Relaxed point defects in ZnCdSeS (Pna21)

Each is one defect in a periodic cell, named by the atoms that it adds and removes. Nearby atoms may have rearranged, and its site needn't be the most stable one. Unless it was free, the lattice is the bulk crystal's, which may come from another functional.

One S vacancy (Cd12S11Se12Zn12, charge +2), relaxed in r2SCAN+rVV10:
47
Lattice="-6.9329 0 6.6659 0 -8.1485 6.6659 6.9329 8.1485 6.6659" pbc="T T T"
Se 0.493 0.837 2.306
Zn -0.646 -1.129 3.248
Se -0.521 -0.829 5.7
Se 3.014 4.979 5.772
S -0.648 -5.261 5.905
S -4.086 1.169 5.896
S 2.852 1.143 5.966
S -0.61 2.935 5.983
Cd 0.551 -3.12 6.052
Zn 0.65 1.094 6.647
Zn 4.117 2.972 6.644
Cd -2.968 -0.967 6.662
Se -3.003 -4.931 9.016
Se 0.538 0.857 9.061
Se -2.998 3.098 9.064
Se 3.884 3.167 9.051
S -2.923 -1.11 9.206
S 0.61 5.204 9.234
S -6.319 -2.986 9.333
S 4.128 -1.068 9.282
S 4.07 7.027 9.284
Zn 2.827 5.174 9.943
Cd -4.058 -7.162 10.026
Zn -4.078 -2.976 9.978
Cd 6.302 3.029 10.007
Cd -0.505 3.085 10.048
Zn 3.475 -3.02 10.143
Zn -0.954 -0.625 10.122
Cd -4.109 0.954 10.135
Cd -0.84 -5.524 10.214
Cd 2.935 0.993 10.162
Se -3.836 -3.147 12.404
Se -0.462 -0.903 12.402
Se 2.974 4.966 12.368
Se -0.461 7.206 12.378
S -0.617 2.955 12.579
S 2.851 1.131 12.653
Zn -6.305 -7.083 13.201
Zn -2.852 -5.184 13.304
Zn 0.623 1.132 13.268
Zn 4.07 2.999 13.25
Cd 0.568 -3.105 13.382
Cd -2.888 -0.925 13.434
Cd 4.07 -0.944 13.433
Cd 0.572 5.031 13.439
Se 0.481 0.897 15.679
Zn -0.558 -1.076 16.619

One S vacancy (Cd12S11Se12Zn12, charge -2), relaxed in r2SCAN+rVV10:
47
Lattice="-6.9329 0 6.6659 0 -8.1485 6.6659 6.9329 8.1485 6.6659" pbc="T T T"
Se 0.392 1.035 2.384
Zn -0.61 -1.033 3.22
Se -0.506 -0.819 5.615
Se 3.078 4.993 5.84
S 2.851 1.104 5.941
S -4.108 1.17 5.893
S -0.635 3.027 5.87
S -0.599 -5.087 5.98
Zn 0.575 1.166 6.57
Zn 4.094 2.938 6.646
Cd -2.9 -0.917 6.716
Cd 0.265 -2.891 7.293
Se 0.504 0.811 9.01
Se -2.886 3.074 9.007
Se 3.93 3.098 9.096
Se -2.76 -4.914 9.171
S -6.34 -2.95 9.241
Zn -0.586 -1.463 9.315
S 3.987 -1.337 9.274
S -2.942 -1.124 9.264
S 0.613 5.192 9.293
S 4.063 7.02 9.285
Cd -3.976 -7.081 10.012
Cd 0.213 -4.444 10.035
Zn -4.104 -3.031 9.996
Cd -4.109 0.975 10.047
Cd -0.497 3.003 10.041
Zn 2.849 5.139 9.954
Zn 2.583 -3.382 10.065
Cd 2.924 0.827 10.063
Cd 6.379 3.092 10.114
Se -0.5 -0.992 12.151
Se 3.003 4.976 12.397
Se -0.448 7.289 12.38
Se -4.214 -3.178 12.48
S 2.846 1.157 12.622
S -0.602 2.901 12.599
Zn -2.86 -5.09 13.21
Zn 0.57 0.957 13.218
Zn -6.313 -6.959 13.314
Cd 0.568 -3.062 13.394
Cd -2.878 -1.075 13.355
Cd 4.071 -0.924 13.427
Zn 4.116 3.004 13.396
Cd 0.557 5.042 13.375
Se 0.461 0.863 15.694
Zn -0.714 -1.141 16.617

One S vacancy (Cd12S11Se12Zn12, charge +1, atomic moments summing to 0.4 μB), relaxed in r2SCAN+rVV10:
47
Lattice="-6.9329 0 6.6659 0 -8.1485 6.6659 6.9329 8.1485 6.6659" pbc="T T T"
Se 0.43 0.899 2.382
Zn -0.628 -1.122 3.346
S -0.614 2.945 5.721
Se 3.003 4.97 5.735
Se -0.435 -1.007 5.799
S -4.086 1.136 5.927
S 2.827 1.134 5.931
S -0.648 -5.255 5.954
Zn 0.567 1.101 6.517
Zn 4.096 2.951 6.63
Cd -2.911 -0.977 6.673
Cd 0.482 -3.227 7.012
Se 0.513 0.869 8.988
Se -2.952 3.083 8.975
Se -2.996 -4.931 9.061
Se 3.918 3.152 9.052
S -2.932 -1.149 9.238
S 4.129 -1.084 9.243
S 0.617 5.205 9.212
S -6.346 -2.952 9.274
S 4.096 7.014 9.289
Cd -0.457 -4.851 9.777
Zn 2.839 5.162 9.935
Zn -4.156 -3.006 10.015
Cd -0.504 3.079 10.042
Cd -3.99 -7.165 10.061
Zn 3.431 -3.055 10.076
Zn -0.908 -0.689 10.075
Cd -4.11 0.961 10.076
Cd 2.908 0.976 10.123
Cd 6.344 3.099 10.086
Se -0.487 -0.936 12.392
Se 2.981 4.962 12.362
Se -0.465 7.209 12.364
Se -4.058 -3.187 12.455
S 2.829 1.115 12.632
S -0.624 2.929 12.572
Zn -2.814 -5.153 13.157
Zn -6.311 -7.098 13.278
Zn 0.601 1.093 13.287
Zn 4.053 2.981 13.291
Cd 0.533 -3.183 13.354
Cd -2.955 -0.991 13.365
Cd 4.068 -0.956 13.43
Cd 0.57 5.023 13.407
Se 0.508 0.939 15.712
Zn -0.552 -1.057 16.597

One Se vacancy (Cd12S12Se11Zn12, charge +2), relaxed in r2SCAN+rVV10:
47
Lattice="-6.9329 0 6.6659 0 -8.1485 6.6659 6.9329 8.1485 6.6659" pbc="T T T"
Zn -0.849 -1.563 3.466
Se -0.464 -0.888 5.701
Se 2.983 4.951 5.747
S -0.612 -5.156 5.91
S -4.046 1.115 5.957
S 2.868 1.121 5.985
S -0.617 2.958 5.986
Zn 0.645 1.115 6.598
Cd 0.617 -3.082 6.713
Cd -2.899 -1.02 6.718
Zn 4.102 2.99 6.659
Se -2.978 -5.02 9.002
Se 0.451 0.948 9.014
Se -3.082 3.17 9.055
Se 3.918 3.157 9.068
S -6.274 -2.953 9.215
S 0.655 -2.884 9.237
S -2.855 -1.187 9.243
S 4.067 6.997 9.237
S 4.078 -1.131 9.301
S 0.588 5.217 9.282
Zn -0.601 -1.045 9.913
Zn 2.801 5.136 9.92
Zn -4.085 -3.036 9.974
Zn 2.852 -2.959 10.018
Cd -0.599 3.128 10.049
Cd 6.356 3.079 9.993
Cd -3.997 -7.2 10.073
Cd 2.868 0.96 10.068
Cd -3.54 0.957 10.245
Cd -0.799 -4.58 10.276
Se -0.482 -0.893 12.35
Se 3.014 4.962 12.349
Se -3.898 -3.173 12.384
Se -0.496 7.227 12.42
S 2.821 1.132 12.598
S -0.633 2.934 12.584
Zn -6.296 -7.015 12.696
Zn 4.078 2.957 13.216
Zn -2.856 -5.162 13.305
Zn 0.6 1.097 13.283
Cd 0.593 5.006 13.336
Cd 0.571 -3.049 13.428
Cd 3.977 -0.967 13.359
Cd -2.862 -0.987 13.454
Se 0.501 0.885 15.728
Zn -0.638 -1.094 16.63

One Se vacancy (Cd12S12Se11Zn12, charge -2), relaxed in r2SCAN+rVV10:
47
Lattice="-6.9329 0 6.6659 0 -8.1485 6.6659 6.9329 8.1485 6.6659" pbc="T T T"
Zn -0.14 -0.903 3.451
S -0.712 -5.047 5.704
Se 3.002 5.057 5.727
S -0.633 2.909 5.817
Se -0.547 -0.901 5.891
S 2.79 1.148 5.937
S -4.144 1.178 5.95
Zn 4.022 2.995 6.558
Zn 0.572 1.154 6.692
Zn 0.602 -6.702 6.799
Cd 0.551 -3.102 6.803
Cd -3 -0.935 6.802
Se 3.872 3.176 9.007
Cd -0.057 -5.727 9.106
Se -2.759 -5.014 9.075
Se 0.459 0.916 9.132
Se -3.153 2.965 9.137
S -6.209 -2.95 9.244
S 0.583 -3.022 9.35
S 4.107 -1.159 9.281
S -2.911 -1.08 9.326
S 0.638 5.214 9.279
S 4.344 7.065 9.349
Zn -3.962 -3.055 9.942
Zn 2.836 -3.058 9.904
Zn -0.659 -1.142 9.934
Cd 6.352 3.135 9.876
Zn 2.927 5.254 9.924
Cd -0.697 3.116 10.049
Cd -3.914 -7.161 10.082
Cd -4.899 0.566 10.077
Cd 2.907 0.946 10.08
Se -3.946 -3.204 12.413
Se -0.496 -0.908 12.402
Se 2.941 5.01 12.369
S 2.848 1.15 12.62
S -0.637 2.986 12.619
Zn 0.604 1.103 13.276
Zn 4.076 3.036 13.299
Zn -2.775 -5.19 13.362
Cd 0.512 -3.183 13.353
Cd -2.955 -0.945 13.378
Cd 0.511 5.146 13.372
Cd 4.088 -0.93 13.485
Se 0.557 0.894 15.717
Zn -0.59 -1.072 16.672
Se -0.428 -0.724 19.118

One Se vacancy (Cd12S12Se11Zn12, charge +1, atomic moments summing to 0.4 μB), relaxed in r2SCAN+rVV10:
47
Lattice="-6.9329 0 6.6659 0 -8.1485 6.6659 6.9329 8.1485 6.6659" pbc="T T T"
Zn -0.767 -1.517 3.49
Se 2.988 4.978 5.688
Se -0.471 -0.892 5.759
S -0.611 -5.149 5.899
S -4.035 1.124 5.935
S 2.817 1.149 5.925
S -0.613 2.929 5.925
Zn 4.076 2.991 6.602
Zn 0.636 1.145 6.688
Cd 0.617 -3.083 6.794
Cd -2.907 -1.004 6.799
Se -3.075 3.183 9.035
Se 3.922 3.174 9.043
Se -2.744 -4.99 9.082
Se 0.451 0.888 9.086
S -6.216 -2.958 9.233
S 0.562 -2.924 9.313
S 4.098 -1.093 9.267
S -2.996 -0.99 9.324
S 0.599 5.188 9.277
S 4.119 7.007 9.261
Zn -3.963 -3.009 9.949
Zn 2.818 -2.922 9.916
Zn 2.819 5.157 9.946
Cd -3.927 -7.128 10.038
Zn -0.737 -1.067 9.977
Cd -4.389 1.117 10.042
Cd 6.366 3.095 9.986
Cd -0.229 -5.26 10.051
Cd 2.887 0.979 10.09
Cd -0.634 3.078 10.056
Se -3.929 -3.162 12.373
Se -0.485 -0.903 12.401
Se 3.031 4.966 12.384
Se -0.489 7.235 12.416
S 2.841 1.146 12.628
S -0.626 2.946 12.601
Zn -6.282 -7.001 12.725
Zn -2.837 -5.13 13.272
Zn 0.603 1.097 13.286
Zn 4.09 2.966 13.314
Cd 0.562 -3.103 13.391
Cd 3.987 -0.977 13.378
Cd -2.91 -0.942 13.392
Cd 0.599 5.023 13.351
Se 0.543 0.895 15.739
Zn -0.614 -1.098 16.615

One Se vacancy (Cd12S12Se11Zn12, charge -1, atomic moments summing to 0.5 μB), relaxed in r2SCAN+rVV10:
47
Lattice="-6.9329 0 6.6659 0 -8.1485 6.6659 6.9329 8.1485 6.6659" pbc="T T T"
Zn -0.288 -0.923 3.378
Se 2.987 5.032 5.721
S -0.67 -5.081 5.832
Se -0.495 -0.872 5.814
S -0.634 2.91 5.781
S 2.793 1.146 5.874
S -4.138 1.157 5.991
Zn 4.036 2.984 6.555
Zn 0.594 1.181 6.668
Zn 0.591 -6.81 6.767
Cd 0.589 -3.057 6.795
Cd -2.943 -0.954 6.779
Se 3.918 3.173 9.019
Se -2.778 -5.038 9.083
Se 0.463 0.89 9.099
Se -3.133 2.998 9.118
Cd -0.131 -5.724 9.302
S 0.54 -3.06 9.335
S -6.19 -2.899 9.253
S 4.101 -1.163 9.275
S -2.942 -1.054 9.313
S 0.637 5.216 9.283
S 4.302 7.071 9.334
Zn 2.806 -3.043 9.909
Zn 2.916 5.218 9.939
Zn -3.942 -3.04 9.957
Zn -0.685 -1.138 9.958
Cd -4.8 0.754 9.957
Cd 6.378 3.174 9.967
Cd -3.959 -7.169 10.11
Cd 2.911 0.948 10.074
Cd -0.664 3.094 10.051
Se -3.925 -3.202 12.409
Se -0.494 -0.911 12.407
Se 2.975 5 12.382
S 2.842 1.138 12.616
S -0.626 2.979 12.616
Zn -2.77 -5.189 13.341
Zn 0.602 1.1 13.283
Zn 4.057 3.007 13.306
Cd 0.505 -3.185 13.357
Cd -2.951 -0.931 13.375
Cd 0.539 5.118 13.375
Cd 4.052 -0.952 13.461
Se 0.533 0.927 15.735
Zn -0.594 -1.061 16.658
Se -0.438 -0.754 19.133

One Cd vacancy (Cd11S12Se12Zn12, charge -1, atomic moments summing to 0.7 μB), relaxed in r2SCAN+rVV10:
47
Lattice="-6.9329 0 6.6659 0 -8.1485 6.6659 6.9329 8.1485 6.6659" pbc="T T T"
Se 0.457 0.905 2.379
Zn -0.573 -1.097 3.366
Se 2.99 4.994 5.707
Se -0.281 -1.077 5.765
S 2.82 1.171 5.919
S -0.704 2.951 5.897
S -0.517 -5.081 6.021
S -4.059 1.058 5.96
Zn 0.549 1.055 6.559
Zn 4.084 2.996 6.616
Cd -2.739 -1.036 6.711
Se -2.997 -4.984 9.05
Se 0.464 0.915 9.029
Se -3.009 3.196 9.048
S 0.62 -2.91 9.112
Se 3.975 3.163 9.055
S -6.322 -2.96 9.232
S -2.831 -1.133 9.269
S 4.09 -1.135 9.256
S 0.631 5.208 9.254
S 4.122 7.013 9.29
Zn 2.742 -2.96 9.915
Zn -0.569 -1.157 9.939
Zn 2.862 5.155 9.944
Cd -0.505 -4.951 9.985
Zn -4.101 -2.981 9.952
Cd -4.037 0.97 10.034
Cd -0.573 3.097 10.043
Cd -4.014 -7.183 10.084
Cd 2.895 0.964 10.051
Cd 6.384 3.108 10.201
Se -4.145 -3.158 12.383
Se -0.539 -0.907 12.398
Se 3.026 4.954 12.376
Se -0.462 7.242 12.381
S 2.839 1.134 12.602
S -0.616 2.947 12.586
Zn -6.345 -6.993 13.258
Zn -2.955 -5.145 13.266
Zn 0.602 1.086 13.295
Zn 4.196 2.956 13.254
Cd 0.548 -3.118 13.367
Cd -3.013 -1.003 13.373
Cd 4.048 -0.961 13.411
Cd 0.594 5.046 13.382
Se 0.479 0.921 15.731
Zn -0.62 -1.092 16.612

One interstitial S atom (Cd12S13Se12Zn12, charge -2), loosely relaxed in r2SCAN+rVV10:
49
Lattice="-6.9329 0 6.6659 0 -8.1485 6.6659 6.9329 8.1485 6.6659" pbc="T T T"
Se 0.492 0.793 2.325
Zn -0.613 -1.142 3.24
Se -0.457 -0.951 5.678
S -0.512 2.783 5.724
Se 2.966 4.966 5.756
S -0.586 -5.256 5.925
S 2.936 1.005 6.153
Zn 0.666 1.046 6.585
Zn 4.087 2.985 6.628
Cd 0.578 -3.135 6.7
Cd -2.867 -0.803 6.729
Se 0.318 1.051 8.992
Se -2.942 -5.031 9.061
S -6.369 -3.004 9.15
Se 3.963 3.195 9.08
S 0.628 -2.888 9.216
S -2.854 -1.206 9.222
S 4.124 7.069 9.241
Se -3.401 2.846 9.264
S 0.892 5.285 9.498
S 3.909 -0.934 9.551
Zn -4.144 -3.052 9.808
Cd -0.444 -5.083 9.934
Zn 2.885 -3.02 9.939
Zn -0.616 -1.028 9.893
Cd -0.81 3.329 9.852
Cd -4.062 -7.185 10.082
Cd 2.682 1.14 10.134
Cd 6.39 3.026 10.051
Zn 3.043 5.218 10.096
Cd -4.145 0.657 10.341
Se -4.053 -3.167 12.19
Se -0.391 -0.783 12.265
S -0.663 3.029 12.48
Se 3.117 5.035 12.513
S -4.024 -6.877 12.593
S 2.82 1.226 12.669
Zn 0.561 1.213 13.222
Zn -6.23 -7.1 13.252
Cd 3.989 -0.942 13.346
Zn 4.149 2.987 13.327
Cd 0.578 5.08 13.259
Zn -2.693 -4.927 13.386
Cd 0.553 -3.105 13.439
Cd -2.78 -1.129 13.515
S -1.68 -3.175 14.534
Se 0.459 0.858 15.659
Zn -0.7 -1.185 16.54
Se -0.503 -0.869 19.013

One interstitial S atom (Cd12S13Se12Zn12, charge -1, atomic moments summing to 0.7 μB), relaxed in r2SCAN+rVV10:
49
Lattice="-6.9329 0 6.6659 0 -8.1485 6.6659 6.9329 8.1485 6.6659" pbc="T T T"
Se 0.566 0.759 2.316
Zn -0.6 -1.139 3.234
S -0.347 2.84 5.557
Se -0.42 -0.938 5.667
S -0.562 -5.208 5.948
S -3.978 1.246 5.9
Se 2.945 5.036 5.908
S 2.95 0.974 6.21
Zn 0.66 1.06 6.594
Zn 4.057 2.984 6.647
Cd 0.653 -3.1 6.708
Cd -2.837 -0.864 6.68
Se -2.878 -4.976 9.01
Se 0.32 1.025 9.025
S -6.356 -2.996 9.144
Se 3.947 3.218 9.094
S 0.614 -2.753 9.214
S -2.867 -1.133 9.19
S 4.128 7.09 9.274
Se -3.706 3.031 9.364
S 0.764 5.308 9.437
S 4.028 -1.014 9.505
Zn -4.119 -3.003 9.737
Cd -0.302 -5.049 9.75
Cd -4.008 -7.114 10.031
Zn -0.688 -1.016 9.963
Cd -0.822 3.216 9.961
Zn 2.945 5.253 10.018
Cd 2.754 1.085 10.064
Cd 6.376 3.082 10.079
Zn 2.764 -2.887 10.168
Cd -4.099 0.679 10.406
Se -3.993 -3.145 12.125
Se -0.471 -0.889 12.388
Se 3.062 5.032 12.442
S -0.683 2.984 12.511
S 2.803 1.21 12.61
Zn -2.602 -5.055 12.9
Zn 0.558 1.152 13.246
Zn -6.194 -7.039 13.261
Zn 4.126 2.999 13.264
Cd 0.554 5.063 13.264
Cd 4.022 -0.877 13.404
Cd 0.465 -3.163 13.519
Cd -2.809 -1.258 13.614
S -1.892 -3.76 14.628
Se 0.49 0.934 15.686
Zn -0.602 -1.059 16.648
Se -0.471 -0.832 19.07

One interstitial Se atom (Cd12S12Se13Zn12, charge -2), loosely relaxed in r2SCAN+rVV10:
49
Lattice="-6.9329 0 6.6659 0 -8.1485 6.6659 6.9329 8.1485 6.6659" pbc="T T T"
Se 0.471 0.801 2.364
Zn -0.587 -1.166 3.267
Se 2.955 4.974 5.64
Se -0.451 -0.935 5.702
S -0.58 -5.275 5.944
S -4.044 1.183 5.932
S -0.575 2.917 5.889
S 2.853 1.101 6.055
Zn 0.607 1.096 6.617
Zn 4.074 3.039 6.573
Cd 0.591 -3.145 6.702
Cd -2.862 -0.871 6.771
Se 0.274 1.011 9.017
Se 4.032 3.213 9.026
Se -2.883 -5.088 9.135
S -6.321 -3.04 9.214
S 0.702 -2.928 9.221
S -2.786 -1.35 9.249
S 4.181 7.048 9.178
Se -3.358 2.716 9.259
S 0.971 5.188 9.487
S 3.793 -0.615 9.689
Zn 3.019 -2.891 9.794
Zn -4.111 -3.153 9.92
Zn -0.548 -1.1 9.945
Cd -0.792 3.257 9.961
Zn 3.124 5.206 10.045
Cd -4.028 -7.266 10.082
Cd -0.39 -5.069 10.06
Cd 6.412 2.967 10.066
Cd 2.555 1.415 10.242
Cd -4.117 0.51 10.255
Se -3.976 -3.169 12.306
Se -0.447 -0.85 12.332
Se -0.473 7.21 12.324
S -0.636 2.992 12.538
Se 3.128 5.006 12.483
S 2.8 1.264 12.761
Zn -6.259 -7.144 13.276
Cd 3.993 -0.949 13.253
Zn 0.548 1.139 13.291
Cd 0.614 5.052 13.319
Zn 4.168 3.007 13.394
Zn -2.792 -5.045 13.492
Cd 0.587 -3.069 13.555
Cd -2.888 -0.907 13.641
Se -1.832 -2.956 14.869
Se 0.48 0.79 15.707
Zn -0.788 -1.229 16.49

One interstitial Se atom (Cd12S12Se13Zn12, charge -1, atomic moments summing to 0.7 μB), loosely relaxed in r2SCAN+rVV10:
49
Lattice="-6.9329 0 6.6659 0 -8.1485 6.6659 6.9329 8.1485 6.6659" pbc="T T T"
Se 0.37 0.65 2.332
Zn -0.625 -1.267 3.33
S -0.419 2.861 5.608
Se -0.398 -0.965 5.734
Se 2.94 4.997 5.78
S -3.997 1.158 5.911
S -0.544 -5.214 5.996
S 2.92 1.065 6.087
Zn 0.649 1.086 6.597
Zn 4.06 3.019 6.642
Cd -2.813 -0.917 6.737
Cd 0.677 -3.131 6.836
Se 0.423 1.022 9.045
Se -2.822 -4.946 9.087
Se 3.984 3.208 9.092
S -6.296 -3.055 9.251
S 0.528 -2.575 9.295
S -2.916 -1.074 9.258
S 4.141 7.035 9.271
S 0.845 5.358 9.369
S 4.069 -0.977 9.456
Cd -0.199 -4.998 9.789
Zn -4.061 -2.997 9.877
Cd -3.911 -7.133 10.048
Zn 2.791 -2.9 10.019
Zn -0.758 -0.879 10.044
Cd 2.829 1.086 10.129
Cd 6.395 3.035 10.133
Cd -0.425 3.226 10.142
Zn 2.997 5.219 10.054
Cd -4.197 0.815 10.265
Se -3.927 -3.151 12.271
Se -0.459 7.266 12.396
Se -0.475 -0.862 12.465
Se 3.074 4.99 12.473
S -0.627 2.982 12.629
S 2.85 1.175 12.667
Zn -2.648 -5.151 12.999
Zn -6.216 -7.07 13.311
Zn 0.616 1.136 13.332
Zn 4.154 2.978 13.344
Cd 4.035 -0.971 13.396
Cd 0.597 5.084 13.382
Cd 0.433 -3.172 13.496
Cd -2.863 -1.087 13.575
Se -1.965 -3.965 14.99
Se -4.386 -5.106 15.665
Se 0.563 0.92 15.753
Zn -0.584 -1.068 16.643

One interstitial Zn atom (Cd12S12Se12Zn13, charge +2), relaxed in r2SCAN+rVV10:
49
Lattice="-6.9329 0 6.6659 0 -8.1485 6.6659 6.9329 8.1485 6.6659" pbc="T T T"
Se 0.381 0.906 2.307
Zn -0.656 -1.087 3.289
Se -0.469 -0.879 5.721
Se 3.038 4.967 5.72
S -0.601 -5.193 5.894
S -4.053 1.124 5.915
S -0.59 2.961 5.919
S 2.873 1.127 5.984
Cd -2.951 -1.072 6.572
Zn 0.646 1.116 6.573
Zn 4.127 2.977 6.602
Cd 0.568 -3.102 6.668
Zn -1.884 0.967 8.628
Se -2.991 -4.954 9.018
Se 0.491 0.925 9.048
Se -2.963 3.071 9.012
Se 3.894 3.177 9.017
S 0.657 -2.998 9.217
S 4.107 -1.157 9.23
S -2.808 -1.069 9.223
S 0.628 5.264 9.226
S -6.357 -2.915 9.255
S 4.071 7.02 9.276
Zn -4.189 -3.089 9.932
Zn 2.835 5.177 9.934
Cd -4.044 -7.167 10.026
Zn 2.782 -2.832 10.045
Zn -0.537 -1.219 10.015
Cd 6.333 3.111 10.028
Cd -0.59 -5.059 10.054
Cd 3.115 0.973 10.128
Cd -4.325 0.945 10.199
Cd -0.476 3.254 10.162
Se -3.928 -3.143 12.335
Se 2.956 4.902 12.346
Se -0.44 -0.892 12.383
Se -0.468 7.266 12.363
S 2.866 1.123 12.607
S -0.59 2.953 12.625
Zn -6.292 -7.033 13.21
Zn -2.838 -5.137 13.15
Zn 0.651 1.11 13.285
Zn 4.122 2.968 13.259
Cd 0.602 -3.089 13.376
Cd -2.858 -0.986 13.368
Cd 4.067 -0.967 13.418
Cd 0.556 5.09 13.396
Se 0.462 0.933 15.698
Zn -0.595 -1.057 16.618

S in place of one Zn atom (Cd12S13Se12Zn11, charge +2), loosely relaxed in r2SCAN+rVV10:
48
Lattice="-6.9329 0 6.6659 0 -8.1485 6.6659 6.9329 8.1485 6.6659" pbc="T T T"
Se 0.522 0.934 2.401
Zn -0.608 -1.035 3.217
Se 3.042 4.961 5.739
Se -0.512 -0.88 5.801
S -0.62 -5.192 5.922
S -4.129 1.134 5.911
S 3.07 1.061 5.976
S -0.739 3.026 5.965
Zn 4.179 2.998 6.622
S 0.546 1.111 6.655
Cd 0.627 -3.189 6.785
Cd -3.053 -0.965 6.755
Se 0.417 0.879 8.905
Se -3.02 -4.991 9.029
Se 3.931 3.198 9.032
Se -3.017 3.147 9.074
S 0.643 5.263 9.227
S 0.646 -2.983 9.297
S -6.351 -2.92 9.294
S -2.884 -1.155 9.262
S 4.103 -1.159 9.285
S 4.101 7.051 9.291
Zn -4.128 -3.02 9.912
Zn -0.715 -1.277 9.945
Zn 2.859 5.192 9.933
Cd -4.081 -7.174 10.041
Cd -0.614 -5.082 10.037
Zn 2.873 -2.99 10.002
Cd 3.046 0.985 10.033
Cd -0.605 3.257 10.041
Cd -4.004 0.946 10.121
Cd 6.361 3.094 10.053
Se -3.943 -3.171 12.346
Se -0.442 -0.867 12.307
Se 3.017 4.971 12.354
Se -0.475 7.249 12.398
S 2.857 1.138 12.546
S -0.554 2.967 12.539
Zn -6.345 -7.051 13.282
Zn -2.992 -5.173 13.322
Zn 0.655 1.126 13.256
Zn 4.091 2.981 13.264
Cd 0.634 -3.033 13.37
Cd -2.8 -1.093 13.442
Cd 4.039 -0.949 13.411
Cd 0.594 5.072 13.405
Se 0.446 0.919 15.667
Zn -0.597 -1.059 16.643

Cd in place of one S atom (Cd13S11Se12Zn12, charge +4), relaxed in r2SCAN+rVV10:
48
Lattice="-6.9329 0 6.6659 0 -8.1485 6.6659 6.9329 8.1485 6.6659" pbc="T T T"
Se 0.549 0.814 2.275
Zn -0.643 -1.125 3.201
Se -0.553 -0.761 5.641
Se 2.952 4.964 5.698
S -0.638 -5.241 5.866
S 2.883 1.12 5.924
S -4.07 1.177 5.867
S -0.54 3.06 5.909
Cd 0.494 -3.066 5.986
Zn 0.68 1.095 6.552
Cd -2.958 -0.936 6.668
Zn 4.114 2.906 6.655
Se -3.066 -4.942 8.996
Se 0.559 0.873 8.981
Se -2.93 3.082 8.995
Se 3.857 3.224 9.019
S -2.939 -1.119 9.199
S 4.151 -1.029 9.244
S -6.341 -2.993 9.325
S 4.068 7.041 9.255
S 0.619 5.215 9.645
Cd -4.093 -7.184 10.016
Zn -4.114 -2.976 9.954
Zn 3.622 -3.024 10.038
Zn -0.983 -0.542 10.024
Cd 6.289 3.015 9.967
Cd -0.942 -5.676 10.095
Cd -4.078 0.97 10.098
Cd 2.943 1.037 10.107
Cd -0.512 2.985 10.135
Zn 2.929 5.21 10.056
Cd 0.602 -3.136 11.111
Se -0.405 -0.987 12.343
Se -3.876 -3.139 12.372
Se 3.006 4.981 12.444
Se -0.494 7.244 12.46
S 2.851 1.163 12.591
S -0.631 2.935 12.632
Zn -6.282 -7.023 13.19
Zn -2.884 -5.15 13.219
Zn 4.108 2.999 13.241
Zn 0.682 1.167 13.271
Cd -2.92 -0.972 13.395
Cd 4.029 -0.879 13.427
Cd 0.58 5.046 13.436
Cd 0.529 -3.144 13.955
Se 0.456 0.862 15.643
Zn -0.604 -1 16.734

Cd in place of one S atom (Cd13S11Se12Zn12, charge -2), relaxed in r2SCAN+rVV10:
48
Lattice="-6.9329 0 6.6659 0 -8.1485 6.6659 6.9329 8.1485 6.6659" pbc="T T T"
Se 0.378 0.929 2.378
Zn -0.633 -1.107 3.214
Se -0.571 -0.755 5.602
S -0.598 -5.061 6.031
S 2.861 1.099 5.986
Se 3.232 4.888 5.967
S -0.703 2.993 6.1
Cd -3.031 -0.95 6.62
Zn 0.608 1.167 6.61
Zn 4.176 2.852 6.888
Cd 0.293 -2.852 7.211
Zn -0.881 -1.065 8.787
Se 0.358 1.039 9.017
Se -2.942 -4.927 9.074
Se -3.058 3.244 9.142
S -3.135 -1.064 9.21
S -6.384 -3.005 9.274
Se 3.826 2.797 9.267
S 0.743 5.195 9.265
S 4.057 6.961 9.323
Zn 2.966 4.951 9.886
Zn -4.167 -3.035 10.019
Cd -3.89 -7.129 10.097
Cd -0.41 -4.899 10.148
Cd 0.806 -2.568 10.079
Cd -4.166 1.079 10.133
Cd -0.606 3.203 10.098
Zn 3.316 -2.778 10.188
Cd 6.246 3.078 10.153
Cd 2.369 -0.163 10.281
Se -0.42 -0.943 12.204
Se 2.982 4.924 12.365
Se -0.394 7.279 12.396
Se -4.215 -3.161 12.488
S -4.119 -6.92 12.624
S 2.888 1.069 12.557
S -0.582 2.869 12.641
Zn -6.339 -6.952 13.314
Cd -2.819 -1.076 13.262
Zn 0.677 0.99 13.282
Zn 4.091 2.946 13.303
Zn -2.916 -5.053 13.362
Cd 0.637 -3.077 13.358
Cd 0.558 5.011 13.405
Cd 4.111 -0.942 13.474
Se 0.633 1.033 15.738
S -2.403 -1.114 15.759
Zn -0.308 -1.009 16.608

Cd in place of one S atom (Cd13S11Se12Zn12, charge -4), loosely relaxed in r2SCAN+rVV10:
48
Lattice="-6.9329 0 6.6659 0 -8.1485 6.6659 6.9329 8.1485 6.6659" pbc="T T T"
Se 0.314 0.911 2.371
Zn -0.584 -1.098 3.383
S -0.694 -5.396 5.812
Se -0.395 -0.998 5.78
S -0.753 2.789 5.766
Se 3.112 4.921 5.909
S -4.086 1.103 6.016
S 2.761 1.112 6.051
Zn 0.501 1.165 6.717
Cd -2.793 -0.985 6.787
Zn 4.08 2.913 6.825
Cd 0.535 -3.419 6.925
Se -2.928 -4.95 8.94
Se 0.27 1.232 9.126
Se -2.897 3.132 9.127
S 0.806 5.311 9.05
Cd 0.962 -2.211 9.227
Se 3.782 2.842 9.226
S -6.366 -3.01 9.325
S -3.246 -0.982 9.28
S 4.128 6.962 9.361
Cd -0.26 -4.607 9.554
Zn -4.093 -3.046 9.919
Zn -1.013 -0.927 9.938
Zn 2.886 5.013 9.896
Cd 6.239 3.026 9.983
Zn 3.198 -2.924 10.09
Cd 2.437 0.112 10.107
Cd -0.455 3.474 10.148
Cd -3.741 -7.104 10.177
Cd -4.276 1.166 10.192
Cd 0.45 -3.1 11.858
Se -3.966 -3.264 12.32
Se 3.025 4.961 12.379
Se -0.442 7.173 12.399
Se -0.744 -0.734 12.487
S 2.786 1.008 12.547
S -0.614 2.971 12.696
Zn 4.028 2.878 13.189
Zn -6.319 -7.147 13.313
Zn -2.8 -5.168 13.346
Zn 0.583 1.064 13.337
Cd 4.048 -0.992 13.493
Cd 0.623 5.038 13.471
Cd -3.113 -1.093 13.578
Se 0.768 1.042 15.779
S -2.375 -1.117 16.003
Zn -0.196 -1.018 16.596
